Relaxed structures from a DFT study of CHCHCCHO adsorbed on Cu(111)

They can include metastable forms and reference structures, such as a clean host or a free molecule. Learned potentials proposed many of the starting structures, and made any amorphous part.

A slab (C4Cu64H3O), relaxed in rev-vdW-DF2 with the first 32 atoms held:
72
Lattice="10.2041 0 0 -5.102 8.837 0 0 0 22.5" pbc="T T F"
Cu 1.276 0.736 6
Cu 3.826 0.736 6
Cu 6.378 0.736 6
Cu 8.929 0.736 6
Cu 0 2.946 6
Cu 2.551 2.946 6
Cu 5.102 2.946 6
Cu 7.653 2.946 6
Cu -1.276 5.155 6
Cu 1.275 5.155 6
Cu 3.826 5.155 6
Cu 6.378 5.155 6
Cu -2.551 7.364 6
Cu 0 7.364 6
Cu 2.551 7.364 6
Cu 5.102 7.364 6
Cu 0 0 8.083
Cu 2.551 0 8.083
Cu 5.102 0 8.083
Cu 7.653 0 8.083
Cu -1.276 2.209 8.083
Cu 1.275 2.209 8.083
Cu 3.826 2.209 8.083
Cu 6.378 2.209 8.083
Cu -2.551 4.418 8.083
Cu 0 4.418 8.083
Cu 2.551 4.418 8.083
Cu 5.102 4.418 8.083
Cu -3.827 6.628 8.083
Cu -1.276 6.628 8.083
Cu 1.276 6.628 8.083
Cu 3.826 6.628 8.083
Cu -0.03 1.484 10.143
Cu 5.078 1.49 10.142
Cu -1.305 3.697 10.139
Cu -3.85 8.117 10.137
Cu -1.295 8.117 10.131
Cu 1.251 8.105 10.129
Cu 3.791 8.118 10.133
Cu 2.527 1.508 10.187
Cu 7.62 1.515 10.18
Cu 1.267 3.689 10.17
Cu 3.794 3.691 10.163
Cu 6.36 3.702 10.162
Cu -2.59 5.904 10.154
Cu -0.048 5.893 10.16
Cu 2.55 5.892 10.164
Cu 5.095 5.897 10.166
Cu 1.225 0.745 12.207
Cu 3.796 0.718 12.194
Cu 6.345 0.715 12.193
Cu 8.884 0.748 12.208
Cu -0.038 2.942 12.166
Cu 5.059 2.882 12.169
Cu -1.333 5.174 12.245
Cu 1.221 5.195 12.182
Cu -2.579 7.429 12.183
Cu -0.037 7.375 12.201
Cu 2.517 7.372 12.203
Cu 5.051 7.437 12.183
Cu 7.655 2.936 12.31
Cu 2.472 2.951 12.317
Cu 3.84 5.185 12.252
Cu 6.352 5.288 12.283
C 4.99 3.96 13.803
C 7.491 4.287 13.777
O 2.705 3.392 14.267
C 6.226 4.439 14.368
H -1.893 4.659 14.413
C 3.839 3.86 14.622
H 6.169 4.954 15.343
H 3.923 4.165 15.686

A slab (C4Cu64H3O), relaxed in rev-vdW-DF2 with the first 32 atoms held:
72
Lattice="10.2041 0 0 -5.102 8.837 0 0 0 22.5" pbc="T T F"
Cu 1.276 0.736 6
Cu 3.826 0.736 6
Cu 6.378 0.736 6
Cu 8.929 0.736 6
Cu 0 2.946 6
Cu 2.551 2.946 6
Cu 5.102 2.946 6
Cu 7.653 2.946 6
Cu -1.276 5.155 6
Cu 1.275 5.155 6
Cu 3.826 5.155 6
Cu 6.378 5.155 6
Cu -2.551 7.364 6
Cu 0 7.364 6
Cu 2.551 7.364 6
Cu 5.102 7.364 6
Cu 0 0 8.083
Cu 2.551 0 8.083
Cu 5.102 0 8.083
Cu 7.653 0 8.083
Cu -1.276 2.209 8.083
Cu 1.275 2.209 8.083
Cu 3.826 2.209 8.083
Cu 6.378 2.209 8.083
Cu -2.551 4.418 8.083
Cu 0 4.418 8.083
Cu 2.551 4.418 8.083
Cu 5.102 4.418 8.083
Cu -3.827 6.628 8.083
Cu -1.276 6.628 8.083
Cu 1.276 6.628 8.083
Cu 3.826 6.628 8.083
Cu -1.31 3.699 10.133
Cu 1.253 3.698 10.137
Cu 3.808 3.698 10.131
Cu 6.354 3.686 10.129
Cu -0.029 5.902 10.143
Cu 5.079 5.908 10.141
Cu -1.304 8.116 10.138
Cu -0.006 1.478 10.166
Cu 2.513 1.485 10.155
Cu 5.055 1.474 10.16
Cu 7.654 1.473 10.164
Cu -2.583 5.933 10.18
Cu 2.528 5.927 10.187
Cu -3.843 8.12 10.162
Cu 1.269 8.107 10.171
Cu 3.795 8.109 10.164
Cu 3.772 0.755 12.244
Cu 6.326 0.775 12.182
Cu -0.049 3.018 12.184
Cu 2.524 3.01 12.183
Cu 5.067 2.956 12.201
Cu 7.621 2.953 12.204
Cu 3.798 5.136 12.194
Cu 6.348 5.133 12.192
Cu -1.318 5.165 12.208
Cu 1.227 5.163 12.208
Cu 5.064 7.3 12.167
Cu -0.034 7.36 12.166
Cu 8.945 0.765 12.253
Cu 1.252 0.869 12.284
Cu -2.544 7.353 12.308
Cu 2.476 7.37 12.319
C 5.004 8.374 13.804
C -2.7 8.707 13.774
O 2.721 7.799 14.271
C 1.138 0.016 14.369
H 3.222 0.243 14.411
C 3.856 8.265 14.626
H 1.081 0.526 15.346
H 3.943 8.559 15.692

A slab (C4Cu64H3O), relaxed in rev-vdW-DF2 with the first 32 atoms held:
72
Lattice="10.2041 0 0 -5.102 8.837 0 0 0 22.5" pbc="T T F"
Cu 1.276 0.736 6
Cu 3.826 0.736 6
Cu 6.378 0.736 6
Cu 8.929 0.736 6
Cu 0 2.946 6
Cu 2.551 2.946 6
Cu 5.102 2.946 6
Cu 7.653 2.946 6
Cu -1.276 5.155 6
Cu 1.275 5.155 6
Cu 3.826 5.155 6
Cu 6.378 5.155 6
Cu -2.551 7.364 6
Cu 0 7.364 6
Cu 2.551 7.364 6
Cu 5.102 7.364 6
Cu 0 0 8.083
Cu 2.551 0 8.083
Cu 5.102 0 8.083
Cu 7.653 0 8.083
Cu -1.276 2.209 8.083
Cu 1.275 2.209 8.083
Cu 3.826 2.209 8.083
Cu 6.378 2.209 8.083
Cu -2.551 4.418 8.083
Cu 0 4.418 8.083
Cu 2.551 4.418 8.083
Cu 5.102 4.418 8.083
Cu -3.827 6.628 8.083
Cu -1.276 6.628 8.083
Cu 1.276 6.628 8.083
Cu 3.826 6.628 8.083
Cu -0.032 1.49 10.132
Cu 1.245 3.698 10.142
Cu 3.803 3.701 10.143
Cu -2.574 5.921 10.147
Cu 2.529 5.907 10.145
Cu 3.791 8.12 10.13
Cu 2.536 1.481 10.159
Cu 5.065 1.478 10.156
Cu 7.617 1.514 10.166
Cu -1.316 3.694 10.152
Cu 6.366 3.708 10.18
Cu -0.024 5.919 10.163
Cu 5.096 5.897 10.167
Cu -3.842 8.109 10.164
Cu -1.305 8.102 10.161
Cu 1.234 8.105 10.15
Cu 6.351 0.748 12.175
Cu 8.892 0.741 12.192
Cu 1.201 0.789 12.195
Cu -0.013 2.955 12.185
Cu 2.523 2.964 12.205
Cu 5.041 2.954 12.176
Cu -1.264 5.14 12.164
Cu 1.27 5.169 12.197
Cu 3.809 5.171 12.205
Cu 2.514 7.376 12.2
Cu 5.017 7.4 12.189
Cu 3.775 0.743 12.257
Cu 7.607 2.913 12.314
Cu 6.373 5.228 12.258
Cu -0.003 7.42 12.309
Cu -2.664 7.457 12.282
C -2.224 5.58 13.82
C -1.251 7.905 13.799
O 7.367 3.304 14.269
C -1.995 6.879 14.396
H -1.157 8.803 14.431
C 7.538 4.516 14.637
H -2.432 7.071 15.391
H 7.362 4.719 15.714

A slab (C4Cu64H3O), relaxed in rev-vdW-DF2 with the first 32 atoms held:
72
Lattice="10.2041 0 0 -5.102 8.837 0 0 0 22.5" pbc="T T F"
Cu 1.276 0.736 6
Cu 3.826 0.736 6
Cu 6.378 0.736 6
Cu 8.929 0.736 6
Cu 0 2.946 6
Cu 2.551 2.946 6
Cu 5.102 2.946 6
Cu 7.653 2.946 6
Cu -1.276 5.155 6
Cu 1.275 5.155 6
Cu 3.826 5.155 6
Cu 6.378 5.155 6
Cu -2.551 7.364 6
Cu 0 7.364 6
Cu 2.551 7.364 6
Cu 5.102 7.364 6
Cu 0 0 8.083
Cu 2.551 0 8.083
Cu 5.102 0 8.083
Cu 7.653 0 8.083
Cu -1.276 2.209 8.083
Cu 1.275 2.209 8.083
Cu 3.826 2.209 8.083
Cu 6.378 2.209 8.083
Cu -2.551 4.418 8.083
Cu 0 4.418 8.083
Cu 2.551 4.418 8.083
Cu 5.102 4.418 8.083
Cu -3.827 6.628 8.083
Cu -1.276 6.628 8.083
Cu 1.276 6.628 8.083
Cu 3.826 6.628 8.083
Cu -1.289 3.698 10.13
Cu 1.248 3.688 10.131
Cu 3.799 3.7 10.132
Cu 6.353 3.701 10.139
Cu -2.567 5.903 10.148
Cu 2.519 5.909 10.142
Cu -1.288 8.118 10.144
Cu -0.05 1.476 10.168
Cu 2.546 1.474 10.159
Cu 5.091 1.486 10.155
Cu 7.61 1.481 10.165
Cu -0.025 5.933 10.181
Cu 5.076 5.931 10.185
Cu -3.862 8.11 10.168
Cu 1.25 8.12 10.163
Cu 3.815 8.11 10.162
Cu 1.261 0.778 12.184
Cu 8.841 0.765 12.248
Cu -0.036 2.955 12.203
Cu 2.515 2.96 12.204
Cu 5.065 3.015 12.184
Cu 7.637 3.018 12.181
Cu 1.239 5.137 12.194
Cu 3.794 5.142 12.194
Cu -1.297 5.162 12.209
Cu 6.365 5.165 12.212
Cu 2.543 7.302 12.171
Cu -2.569 7.362 12.166
Cu 3.812 0.76 12.254
Cu 6.328 0.869 12.275
Cu -0.063 7.355 12.309
Cu 5.129 7.371 12.316
C 2.649 8.405 13.796
C 0.137 8.681 13.782
O 4.931 7.837 14.273
C 6.506 0.021 14.364
H 4.419 0.214 14.421
C 3.794 8.297 14.623
H 6.558 0.534 15.341
H 3.7 8.587 15.69
